Relaxed structures: amorphous SiO2/HfO2 with an oxide layer of 50% Gd and 50% Po

Each slab has the added oxide between SiO2 below and HfO2 above. Learned potentials melted, quenched and relaxed it. DFT then relaxed only its middle, for up to 12 steps.

A slab (Gd4Hf24O110Po4Si24), relaxed in r2SCAN:
166
Lattice="10.5 0 0 0 10.5 0 0 0 29" pbc="T T F"
O 6.755 5.609 5.167
O 3.919 6.022 5.157
O 9.316 6.219 5.174
O 10.026 8.776 5.173
O 8.464 3.611 5.341
O 1.366 6.71 5.339
O 8.96 0.891 5.556
Si 8.218 5.173 5.74
Si 10.4 7.28 5.741
Si 5.292 5.45 5.84
O 2.693 2.35 5.854
O 5.055 3.831 5.908
O 0.951 0.298 6.021
Si 9.948 10.167 6.023
Si 2.692 6.386 6.191
Si 8.991 2.382 6.26
O 4.995 1.237 6.548
Si 4.161 2.634 6.525
O 0.071 2.704 6.532
Si 1.38 1.749 6.619
O 3.12 7.67 7.085
O 5.401 6.365 7.207
O 5.299 9.043 7.159
O 2.547 5.173 7.284
O 8.339 5.241 7.359
O 10.437 7.407 7.372
O 9.418 9.768 7.522
O 8.08 2.36 7.614
Si 5.199 0.071 7.674
Si 4.609 7.704 7.742
O 3.86 3.095 8.047
O 1.715 1.569 8.182
O 6.625 0.3 8.382
Si 9.597 8.398 8.371
Si 3.162 4.442 8.612
O 8.208 7.57 8.641
O 3.906 0.121 8.652
Si 8.342 5.941 8.8
Si 7.605 1.453 8.919
Si 2.888 1.179 9.32
O 4.588 7.843 9.335
O 9.836 5.582 9.438
O 1.763 4.258 9.497
O 4.104 5.336 9.527
O 8.748 0.68 9.785
O 7.204 5.392 9.792
O 10.11 8.861 9.828
O 6.614 2.321 9.865
Si 0.27 4.456 10.13
O 3.872 2.127 10.302
O 9.998 2.998 10.259
O 1.99 0.378 10.388
Si 4.232 6.701 10.413
Si 9.262 9.954 10.726
Si 5.37 2.453 10.918
O 2.815 7.058 11.117
Si 6.535 5.315 11.283
O 5.56 4.003 11.401
O 5.466 6.548 11.421
O 8.159 9.404 11.728
O 0.246 4.591 11.821
O 10.42 10.423 11.838
Si 1.398 0.642 11.854
Si 10.236 2.984 11.919
O 1.137 2.18 12.198
O 5.607 1.63 12.295
O 7.603 5.307 12.465
Po 2.044 7.982 12.738
O 9.054 2.326 12.794
O 2.324 10.411 12.947
O 3.882 8.506 13.447
Gd 8.62 10.412 13.635
Po 6.942 2.905 13.722
O 2.395 6.483 13.965
Po 4.417 10.429 14.139
Gd 7.972 6.36 14.411
O 7.009 1.085 14.539
O 5.721 6.341 14.553
O 1.091 2.958 14.934
O 10.154 6.842 14.896
O 10.436 10.22 14.916
O 8.074 8.688 15.004
O 5.54 3.377 15.133
O 8.389 3.977 15.203
Gd 1.173 5.124 15.378
O 5.359 9.115 15.407
Po 4.178 7.04 15.454
O 3.002 0.206 15.569
Hf 0.967 1.253 15.726
O 3.499 4.956 15.736
Hf 10.002 8.46 16.082
Si 4.453 3.737 16.248
O 9.585 1.877 16.639
Si 8.996 3.41 16.621
O 7.593 6.719 16.578
O 3.638 2.436 16.655
O 1.37 8.706 16.671
Hf 6.945 8.819 16.838
O 10.274 4.333 17.052
O 1.639 6.012 17.443
O 8.713 9.654 17.361
O 5.234 7.31 17.493
Hf 3.458 0.595 17.617
O 5.199 4.383 17.631
O 5.76 10.468 17.616
O 1.479 0.97 17.673
O 7.883 3.768 17.815
O 10.004 7.419 17.878
Hf 6.768 5.834 18.102
Hf 1.521 7.888 18.477
O 3.249 9.239 18.56
Gd 9.929 0.62 18.719
Hf 0.879 4.707 18.731
O 7.278 7.825 18.822
O 4.277 1.733 19.052
O 2.522 3.813 19.186
O 7.986 1.441 19.298
Hf 6.078 0.808 19.373
Hf 4.548 7.844 19.408
Hf 4.398 3.904 19.477
O 8.216 5.533 19.546
O 2.917 6.858 19.478
O 10.209 2.947 19.565
Hf 9.109 7.451 19.592
Hf 8.287 3.465 19.828
O 0.167 9.119 19.772
O 5.448 5.831 19.863
O 0.293 6.135 19.999
O 6.136 2.848 20.082
O 5.632 9.511 20.11
O 4.282 0.736 21.644
O 9.533 0.741 21.641
O 4.286 4.237 21.644
O 9.536 4.242 21.643
O 4.288 7.742 21.647
O 9.54 7.734 21.644
O 1.557 0.736 21.837
O 6.807 0.737 21.84
O 1.561 4.237 21.839
O 6.811 4.238 21.838
O 1.566 7.736 21.838
O 6.813 7.735 21.84
Hf 0.443 2.487 22.125
Hf 5.693 2.488 22.128
Hf 0.445 5.987 22.128
Hf 5.697 5.986 22.128
Hf 0.446 9.485 22.124
Hf 5.694 9.485 22.129
Hf 3.028 0.735 23.226
Hf 8.278 0.737 23.226
Hf 3.029 4.234 23.228
Hf 8.28 4.237 23.227
Hf 3.032 7.735 23.229
Hf 8.282 7.736 23.228
O 4.32 2.486 23.596
O 9.57 2.489 23.594
O 4.323 5.984 23.597
O 9.574 5.986 23.6
O 4.323 9.487 23.602
O 9.572 9.489 23.592
O 1.879 2.484 23.654
O 7.13 2.488 23.655
O 1.882 5.987 23.658
O 7.133 5.986 23.657
O 1.881 9.484 23.653
O 7.132 9.485 23.654

A slab (Gd4Hf24O110Po4Si24), relaxed in r2SCAN:
166
Lattice="10.5 0 0 0 10.5 0 0 0 30" pbc="T T F"
O 9.346 1.275 5.545
O 10.116 6.56 5.53
O 10.09 9.16 5.461
O 9.196 4.045 5.676
O 2.081 8.043 5.77
Si 0.441 7.893 6.042
O 7.469 5.895 6.211
Si 9.2 10.285 6.237
Si 9.087 5.543 6.322
O 7.614 9.796 6.333
O 4.703 9.292 6.36
O 5.853 1.203 6.527
Si 9.341 2.633 6.465
O 4.55 5.86 6.517
Si 3.198 8.731 6.842
Si 6.062 10.117 6.872
O 5.995 3.833 6.988
Si 6.083 5.442 6.984
O 8.076 2.392 7.445
O 0.166 2.857 7.368
O 2.293 9.936 7.436
Si 6.465 2.39 7.47
O 10.027 10.475 7.642
Si 3.392 6.002 7.718
O 0.282 7.858 7.683
O 1.754 5.787 7.785
O 9.614 5.577 7.898
O 3.493 7.612 7.995
Si 1.002 10.329 8.336
O 6.267 6.156 8.427
Si 0.398 6.431 8.494
O 6.15 9.936 8.488
O 3.85 4.76 8.688
O 1.461 1.271 8.917
Si 0.568 2.601 8.91
O 6.029 2.026 8.988
O 1.51 3.722 9.536
Si 6.425 0.553 9.617
O 9.78 2.612 9.831
O 7.979 0.732 9.919
Si 2.972 4.14 9.881
O 0.906 9.622 9.856
Si 6.585 6.178 10.048
O 0.521 6.449 10.042
O 7.852 5.213 10.428
O 6.82 7.733 10.512
O 4.063 3.207 10.666
Si 8.95 1.649 10.8
O 5.434 5.538 11.03
O 5.863 10.314 10.961
O 2.897 5.216 11.174
Si 0.479 9.836 11.446
O 9.84 0.533 11.51
Si 6.472 8.908 11.6
O 8.187 2.776 11.726
Si 4.368 4.505 11.655
Si 8.3 4.436 11.786
O 0.17 8.388 12.039
Gd 1.017 6.437 12.095
O 9.786 4.889 12.258
O 5.271 8.358 12.514
O 7.737 9.318 12.543
O 1.403 0.029 12.678
O 7.278 4.844 13.002
O 4.356 3.962 13.145
O 3.342 6.774 13.503
O 0.138 2.111 13.872
Si 0.597 0.526 14.031
O 1.468 4.753 13.997
Si 8.226 9.52 14.101
O 9.736 10.094 14.259
Po 5.645 1.29 14.381
Po 10.141 4.006 14.429
Po 4.92 7.756 14.39
Si 6.81 4.555 14.542
Hf 3.401 5.025 14.612
O 6.792 2.935 14.717
O 7.271 0.223 14.759
O 7.842 8.168 14.911
O 4.388 9.668 14.857
O 5.465 5.321 14.977
O 1.561 0.463 15.337
O 7.971 5.138 15.523
O 10.241 6.796 15.501
O 3.411 6.515 16.074
O 4.868 1.459 16.195
O 3.085 3.889 16.268
O 10.302 3.516 16.473
Hf 8.092 6.918 16.52
Gd 3.183 10.179 16.585
Si 0.436 7.431 16.799
O 1.64 8.53 17.126
Po 1.456 2.469 17.272
O 6.523 7.809 17.361
O 9.531 8.097 17.464
Hf 2.842 5.462 17.626
O 0.915 6.19 17.74
O 6.941 2.707 17.794
Hf 5.06 2.625 18.016
O 3.377 1.364 18.263
Gd 8.799 3.474 18.356
O 8.074 5.623 18.364
O 1.649 4.001 18.531
O 0.023 1.982 18.593
O 4.398 4.455 18.611
O 4.041 9.361 18.729
O 7.563 10.069 18.897
Hf 6.015 8.601 19.12
O 0.602 10.058 19.117
O 2.924 6.664 19.346
Hf 2.02 8.521 19.286
Hf 9.329 8.912 19.34
O 5.484 1.722 19.817
O 5.553 6.9 20.027
O 0.327 7.662 19.96
Gd 0.672 5.496 20.138
O 7.883 7.775 20.068
Hf 3.782 0.569 20.288
O 8.81 2.074 20.281
Hf 7.459 5.854 20.325
Hf 7.303 0.832 20.439
Hf 0.25 1.089 20.414
Hf 4.21 5.431 20.453
O 2.149 1.607 20.593
O 9.156 4.752 20.703
O 5.956 4.524 20.897
O 2.55 9.502 20.897
O 5.75 9.865 20.858
O 9.244 10.122 20.944
O 2.456 4.607 20.988
O 0.547 0.567 22.528
O 4.059 0.562 22.532
O 7.559 0.567 22.53
O 0.542 5.815 22.525
O 4.058 5.812 22.527
O 7.546 5.817 22.528
O 0.547 3.291 22.718
O 4.05 3.286 22.716
O 7.548 3.29 22.721
O 0.553 8.542 22.714
O 4.055 8.539 22.72
O 7.554 8.54 22.725
Hf 2.299 4.405 23.006
Hf 5.799 4.409 23.011
Hf 9.297 4.41 23.009
Hf 2.304 9.658 23.011
Hf 5.806 9.657 23.014
Hf 9.303 9.662 23.012
Hf 0.548 1.825 24.11
Hf 4.051 1.824 24.111
Hf 7.551 1.824 24.111
Hf 0.55 7.075 24.105
Hf 4.053 7.071 24.108
Hf 7.552 7.072 24.112
O 2.301 0.533 24.479
O 5.807 0.534 24.483
O 9.304 0.533 24.485
O 2.3 2.974 24.536
O 5.797 2.975 24.54
O 9.298 2.976 24.538
O 2.3 5.782 24.47
O 5.801 5.782 24.484
O 9.297 5.783 24.48
O 2.301 8.222 24.536
O 5.801 8.224 24.542
O 9.306 8.225 24.538

A slab (Gd4Hf24O110Po4Si24), relaxed in r2SCAN:
166
Lattice="10.5 0 0 0 10.5 0 0 0 29" pbc="T T F"
O 8.869 8.301 5.116
O 10.175 5.834 5.237
O 0.759 0.532 5.374
O 0.396 3.266 5.419
O 6.502 7.397 5.363
O 6.655 10.052 5.366
O 6.299 2.237 5.503
O 8.28 4 5.518
O 0.887 8.255 5.678
Si 10.03 7.358 5.804
Si 7.415 8.677 5.761
Si 9.808 4.388 5.912
O 5.803 4.938 5.915
Si 6.811 3.659 6.109
Si 0.844 1.93 6.224
Si 6.358 0.833 6.347
Si 0.954 9.727 6.359
Si 6.037 6.415 6.558
O 2.39 1.992 6.787
O 2.43 9.941 7.027
O 4.859 0.7 7.063
O 7.738 0.859 7.246
O 4.779 7.23 7.2
O 10.222 1.77 7.424
O 9.678 7.114 7.367
O 7.6 8.695 7.403
O 10.159 9.803 7.381
Si 3.263 0.778 7.498
O 9.866 4.404 7.527
O 6.827 3.411 7.706
O 7.197 6.24 7.717
Si 9.21 0.554 7.893
Si 8.287 7.394 8.135
O 2.878 5.903 8.268
O 4.265 3.652 8.525
Si 3.914 7.117 8.543
O 2.855 8.318 8.751
Si 5.834 3.505 9.006
O 1.485 3.752 8.981
Si 10.367 4.055 9.012
O 2.908 0.512 9.103
Si 2.942 4.474 9.074
O 9.249 0.357 9.468
O 8.808 7.93 9.61
O 9.395 2.932 9.703
Si 2.444 9.528 9.741
O 6.365 4.764 9.89
O 4.859 7.276 9.871
O 5.853 2.241 10.034
O 10.099 5.337 9.964
O 0.859 9.239 10.142
Si 9.265 1.557 10.548
O 3.293 4.747 10.634
Si 9.923 8.586 10.684
O 3.448 9.342 11.01
O 7.866 1.224 11.279
Si 4.481 8.109 11.271
Si 6.741 4.913 11.462
Si 9.724 5.764 11.478
O 10.489 1.573 11.572
Si 6.467 2.029 11.55
O 10.337 7.264 11.634
O 8.085 5.792 11.69
O 9.276 9.458 11.883
Si 3.783 5.398 12.016
O 7.017 3.459 12.096
O 3.517 7.009 12.051
O 5.755 8.535 12.117
O 5.407 5.395 12.248
O 5.739 1.155 12.646
O 10.395 4.799 12.585
Gd 7.228 9.921 12.956
Si 0.024 1.333 13.166
O 3.034 4.665 13.243
O 0.999 0.116 13.629
O 8.993 1.155 13.772
O 1.551 6.836 13.822
O 0.791 2.532 13.977
Gd 0.091 8.634 13.968
Po 1.165 4.842 14.228
O 8.342 8.254 14.256
Po 3.477 7.237 14.813
O 6.683 0.135 15.254
O 9.96 6.228 15.3
O 3.314 0.964 15.407
Po 8.064 6.657 15.483
O 2.121 8.525 15.59
Hf 1.364 1.333 15.657
Hf 8.477 1.103 15.752
Hf 5.188 1.416 15.84
O 10.086 10.255 15.764
O 2.99 5.602 15.943
O 6.959 2.602 16.172
O 4.738 8.277 16.208
O 9.893 2.461 16.279
O 1.903 3.094 16.509
O 8.281 7.871 17.087
O 4.686 2.897 17.21
Po 3.123 9.214 17.436
O 8.234 5.214 17.474
O 1.347 0.434 17.57
O 5.012 0.379 17.552
Hf 3.087 4.276 17.609
O 8.187 0.195 17.664
Hf 10.044 3.863 17.703
O 5.035 5.277 17.747
O 1.123 5.205 17.804
Gd 6.428 9.127 17.777
Gd 10.116 9.34 17.831
Hf 6.555 3.787 17.867
O 1.601 8.097 18.263
O 8.381 2.968 18.471
O 4.35 8.2 18.764
O 3.03 2.631 19.149
O 0.293 2.812 19.103
Hf 8.307 6.397 19.242
Hf 4.628 1.402 19.293
Hf 1.078 6.468 19.32
O 6.72 7.581 19.293
O 9.859 7.641 19.298
Hf 8.103 1.245 19.38
Hf 1.415 1.323 19.373
O 6.274 2.474 19.379
Hf 4.989 6.45 19.36
O 3.043 5.514 19.585
O 10.006 0.176 19.728
O 3.088 0.05 19.774
O 6.629 5.102 19.778
O 9.953 5.183 19.784
O 6.51 10.476 19.773
O 1.277 1.15 21.417
O 4.78 1.145 21.416
O 8.285 1.149 21.421
O 1.281 6.4 21.429
O 4.783 6.395 21.426
O 8.288 6.398 21.425
O 1.284 3.873 21.625
O 4.78 3.869 21.614
O 8.285 3.872 21.62
O 1.284 9.12 21.617
O 4.785 9.118 21.611
O 8.289 9.12 21.614
Hf 3.033 4.987 21.912
Hf 6.533 4.986 21.906
Hf 10.035 4.989 21.913
Hf 3.035 10.235 21.896
Hf 6.536 10.236 21.9
Hf 10.036 10.239 21.903
Hf 1.282 2.397 23.007
Hf 4.781 2.397 23.002
Hf 8.283 2.4 23.007
Hf 1.285 7.654 23.012
Hf 4.786 7.652 23.006
Hf 8.287 7.652 23.007
O 3.03 1.104 23.368
O 6.532 1.105 23.373
O 10.033 1.107 23.377
O 3.034 3.546 23.439
O 6.529 3.546 23.429
O 10.032 3.548 23.439
O 3.035 6.358 23.383
O 6.538 6.356 23.377
O 10.034 6.359 23.387
O 3.038 8.801 23.43
O 6.536 8.798 23.428
O 10.036 8.803 23.434

A slab (Gd4Hf24O110Po4Si24), relaxed in r2SCAN:
166
Lattice="10.5 0 0 0 10.5 0 0 0 29" pbc="T T F"
O 4.819 0.511 5.14
O 2.461 5.691 5.304
O 5.513 8.206 5.292
O 7.657 6.452 5.445
O 1.726 8.403 5.407
O 7.354 10.024 5.408
O 10.147 10.12 5.38
O 2.208 0.648 5.468
O 3.628 3.132 5.494
O 5.112 5.533 5.481
O 10.402 6.494 5.674
Si 5.764 9.775 5.735
Si 3.611 1.467 5.817
Si 3.704 4.766 5.907
Si 6.106 6.777 5.884
Si 1.471 6.856 5.941
Si 1.202 9.896 5.887
Si 8.765 9.824 6.225
Si 8.962 6.721 6.416
O 8.879 8.307 6.821
O 5.441 9.821 7.342
O 8.666 0.412 7.414
O 3.866 1.414 7.417
O 3.632 4.993 7.527
O 6.324 6.992 7.489
O 1.096 9.805 7.491
O 8.414 3.063 7.562
O 1.766 6.825 7.55
O 8.94 5.704 7.695
Si 5.03 0.634 8.234
Si 7.987 1.631 8.211
O 6.371 1.542 8.284
Si 3.048 6.274 8.372
Si 8.961 4.293 8.492
O 4.09 7.516 8.57
O 0.04 3.918 8.853
Si 5.635 7.218 8.907
O 0.951 1.361 9.134
Si 0.79 10.239 9.053
O 9.801 9.849 9.636
O 8.6 1.673 9.701
Si 1.06 2.885 9.703
O 7.913 4.431 9.739
O 2.313 5.772 9.687
O 5.666 5.828 9.672
O 4.886 0.113 9.783
O 2.71 3.119 9.825
O 6.254 8.35 9.851
O 1.776 9.446 10.115
Si 6.51 4.761 10.538
Si 8.922 0.374 10.609
O 5.377 3.543 10.6
Si 5.94 9.707 10.678
O 7.438 10.262 10.928
Si 3.8 3.423 11.025
O 0.591 3.03 11.237
Si 2.242 5.877 11.273
Si 1.91 8.805 11.608
O 0.666 5.612 11.742
O 2.662 7.376 11.653
O 3.341 4.812 11.78
O 9.747 0.704 11.904
O 6.89 5.393 11.957
O 5.338 9.394 12.149
O 3.714 2.264 12.167
O 0.448 8.586 12.341
Si 0.226 4.1 12.39
Po 9.155 7.51 12.358
O 2.825 9.72 12.57
O 9.263 3.95 12.925
Si 4.24 9.578 13.377
O 1.438 4.017 13.492
O 8.667 9.042 13.499
Si 4.397 2.168 13.635
O 5.846 2.808 13.75
Gd 10.364 0.234 13.883
Gd 7.322 4.385 13.862
O 4.542 0.558 14.041
O 8.896 6.424 14.004
O 4.647 8.568 14.586
O 3.456 2.652 14.89
Po 6.967 9.675 14.94
O 1.528 9.78 14.857
O 0.124 2.337 15.117
O 8.562 0.463 15.295
Po 1.486 3.789 15.446
O 0.342 5.438 15.816
O 6.076 5.422 15.798
O 8.073 3.528 15.925
Hf 9.273 6.662 16.024
O 7.331 7.997 15.99
Hf 9.162 1.939 16.555
O 10.284 8.111 16.636
Gd 4.315 1.527 16.687
Gd 5.116 7.324 16.742
Hf 1.38 9.284 16.675
O 6.08 10.486 16.657
O 0.205 0.499 17.017
O 2.635 7.691 17.198
Hf 6.78 4.375 17.266
O 2.938 10.476 17.502
O 8.689 5.637 17.593
O 5.241 3.235 17.795
O 2.67 2.587 17.945
O 7.728 1.777 17.987
O 10.189 2.776 18.185
O 3.981 5.97 18.43
O 6.438 6.051 18.413
Hf 1.187 1.308 18.565
O 8.389 9.435 18.611
O 5.17 8.803 18.724
Hf 6.637 10.392 18.658
Po 2.051 6.382 18.76
O 1.214 9.576 18.942
O 4.856 0.898 19.142
Hf 3.445 9.763 19.36
Hf 8.488 6.226 19.516
Hf 3.95 2.948 19.589
Hf 8.787 2.346 19.673
O 10.125 7.357 19.668
Hf 9.889 9.374 19.815
O 10.218 0.928 19.975
O 8.096 4.272 19.996
Hf 5.257 6.21 20.03
O 2.534 0.987 20.13
O 2.465 4.307 20.097
O 2.768 7.765 20.087
O 7.494 0.876 20.243
O 5.273 4.328 20.261
O 7.168 7.497 20.254
O 3.69 2.546 21.754
O 8.942 2.546 21.771
O 3.685 6.045 21.753
O 8.937 6.05 21.771
O 3.691 9.559 21.755
O 8.946 9.556 21.772
O 1.16 2.546 21.958
O 6.416 2.549 21.964
O 1.157 6.045 21.954
O 6.412 6.05 21.957
O 1.163 9.548 21.959
O 6.417 9.551 21.963
Hf 2.277 0.798 22.24
Hf 2.273 4.296 22.237
Hf 2.272 7.797 22.236
Hf 7.532 0.799 22.257
Hf 7.527 4.299 22.253
Hf 7.527 7.799 22.254
Hf 4.937 2.548 23.344
Hf 4.936 6.048 23.342
Hf 4.939 9.551 23.342
Hf 10.194 2.544 23.354
Hf 10.191 6.044 23.353
Hf 10.196 9.546 23.355
O 3.646 0.803 23.715
O 8.9 0.799 23.733
O 3.642 4.299 23.711
O 8.896 4.298 23.727
O 3.643 7.8 23.705
O 8.897 7.799 23.728
O 0.843 0.795 23.775
O 6.086 0.798 23.776
O 0.839 4.295 23.772
O 6.082 4.301 23.772
O 0.839 7.793 23.77
O 6.082 7.799 23.773

A slab (Gd4Hf24O110Po4Si24), relaxed in r2SCAN:
166
Lattice="10.5 0 0 0 10.5 0 0 0 29" pbc="T T F"
O 3.032 5.545 5.094
O 1.016 7.548 5.129
O 3.666 2.724 5.171
O 10.329 9.98 5.32
O 8.821 7.913 5.396
O 6.169 8.656 5.519
O 4.324 0.111 5.556
O 1.853 0.997 5.702
O 9.912 2.078 5.816
O 6.963 6.157 5.759
Si 2.386 6.914 5.776
O 3.54 8.05 5.757
Si 10.304 8.427 5.798
Si 3.625 4.202 5.861
Si 3.38 1.358 6.023
Si 0.332 0.782 6.138
Si 7.364 7.682 6.063
Si 4.714 9.126 6.1
O 7.902 3.769 6.248
O 5.187 4.408 6.228
O 10.488 4.592 6.54
Si 6.7 4.818 6.605
Si 9.413 3.357 6.683
O 2.556 3.998 7.084
O 1.871 6.428 7.26
O 10.494 8.426 7.428
Si 1.29 4.928 7.496
O 3.558 1.579 7.63
O 0.295 0.471 7.741
O 7.48 7.823 7.662
O 4.841 9.188 7.702
O 9.469 2.91 8.244
O 6.757 5.049 8.216
Si 10.331 9.633 8.517
O 4.723 3.605 8.844
Si 7.388 6.579 8.772
O 8.794 9.863 8.839
Si 4.163 2.086 9.033
O 0.773 4.909 9.029
O 5.419 1.036 9.08
O 8.911 6.299 9.142
Si 5.213 9.937 9.146
Si 9.297 2.546 9.824
Si 5.446 4.765 9.801
O 0.655 9.084 9.791
O 6.232 6.463 9.91
Si 10.032 5.419 9.957
O 6.596 9.561 9.969
O 8.022 1.506 10.145
O 4.002 9.556 10.147
Si 8.014 10.362 10.145
O 3.19 1.943 10.266
O 0.02 1.727 10.39
O 9.26 4.076 10.485
O 4.119 5.446 10.573
O 6.307 3.992 10.947
O 0.099 6.519 11.018
O 8.83 9.676 11.444
Po 0.148 8.503 11.629
Gd 1.639 1.752 11.72
Si 3.495 9.625 11.686
O 1.923 10.016 11.85
O 3.441 8.05 12.119
Po 4.704 6.527 12.18
Si 6.569 3.719 12.545
O 4.406 0.088 12.622
O 7.055 2.284 12.962
O 2.524 3.162 13.063
O 7.598 4.883 13.062
O 3.203 5.745 13.197
O 10.165 3.851 13.268
O 5.131 4.172 13.285
Si 3.524 4.199 13.709
Si 9.115 4.974 13.721
O 9.605 6.508 13.67
Po 8.419 0.694 13.753
O 0.303 1.052 13.914
Si 4.929 0.314 14.195
O 6.52 10.33 14.268
O 1.42 9.187 14.789
O 8.76 9.417 14.812
O 4.811 1.776 14.863
Gd 0.918 3.163 14.99
Si 1.098 0.23 15.144
O 2.948 4.25 15.22
O 4.153 9.792 15.155
Gd 10.249 7.78 15.339
O 8.931 4.57 15.367
O 2.261 1.318 15.457
O 8.333 1.504 15.646
Po 7.306 3.643 16.214
O 4.359 6.554 16.323
O 0.148 0.163 16.449
O 1.511 6.589 16.405
Hf 7.262 9.82 16.377
Gd 3.064 8.483 16.546
Hf 4.012 1.303 16.789
Hf 3.112 5.178 17.025
O 5.711 0.229 17.094
O 0.451 2.941 17.184
O 7.032 8.085 17.161
O 9.559 7.692 17.345
O 3.956 3.264 17.365
O 7.05 5.192 17.465
Hf 9.587 1.355 17.6
O 2.867 0.076 17.848
O 8.239 2.949 17.82
O 8.419 10.238 17.945
Hf 5.648 6.805 17.997
O 4.547 8.404 18.228
Hf 0.538 6.801 18.346
O 1.639 8.362 18.319
O 1.577 5.054 18.413
O 4.358 5.367 18.639
O 4.805 1.513 18.979
O 0.4 1.263 19.126
Hf 8.307 8.296 19.088
Hf 1.021 3.266 19.183
Hf 4.667 3.441 19.373
Hf 4.836 10.052 19.397
Hf 8.101 4.93 19.522
O 9.456 6.441 19.482
O 6.997 6.675 19.489
Hf 1.34 9.981 19.461
O 9.817 3.794 19.927
O 10.075 9.003 19.895
O 6.591 9.222 19.895
O 2.827 3.296 20.026
O 6.529 3.769 19.995
O 3.078 9.394 20.132
O 1.223 5.088 21.628
O 4.733 5.087 21.624
O 8.229 5.087 21.628
O 1.227 10.341 21.628
O 4.734 10.342 21.622
O 8.237 10.337 21.631
O 1.228 2.563 21.816
O 4.73 2.566 21.817
O 8.228 2.559 21.817
O 1.232 7.816 21.819
O 4.736 7.817 21.808
O 8.238 7.812 21.819
Hf 2.978 3.684 22.11
Hf 6.482 3.684 22.111
Hf 9.977 3.682 22.11
Hf 2.985 8.935 22.106
Hf 6.488 8.935 22.106
Hf 9.984 8.935 22.117
Hf 1.23 1.099 23.209
Hf 4.732 1.1 23.206
Hf 8.23 1.099 23.212
Hf 1.228 6.349 23.208
Hf 8.231 6.347 23.209
Hf 4.731 6.352 23.201
O 2.979 2.252 23.637
O 6.479 2.253 23.641
O 9.978 2.251 23.637
O 2.979 5.063 23.574
O 6.482 5.062 23.58
O 9.979 5.058 23.58
O 2.985 7.502 23.631
O 6.479 7.503 23.631
O 9.982 7.5 23.644
O 2.986 10.311 23.573
O 6.482 10.312 23.575
O 9.985 10.31 23.588
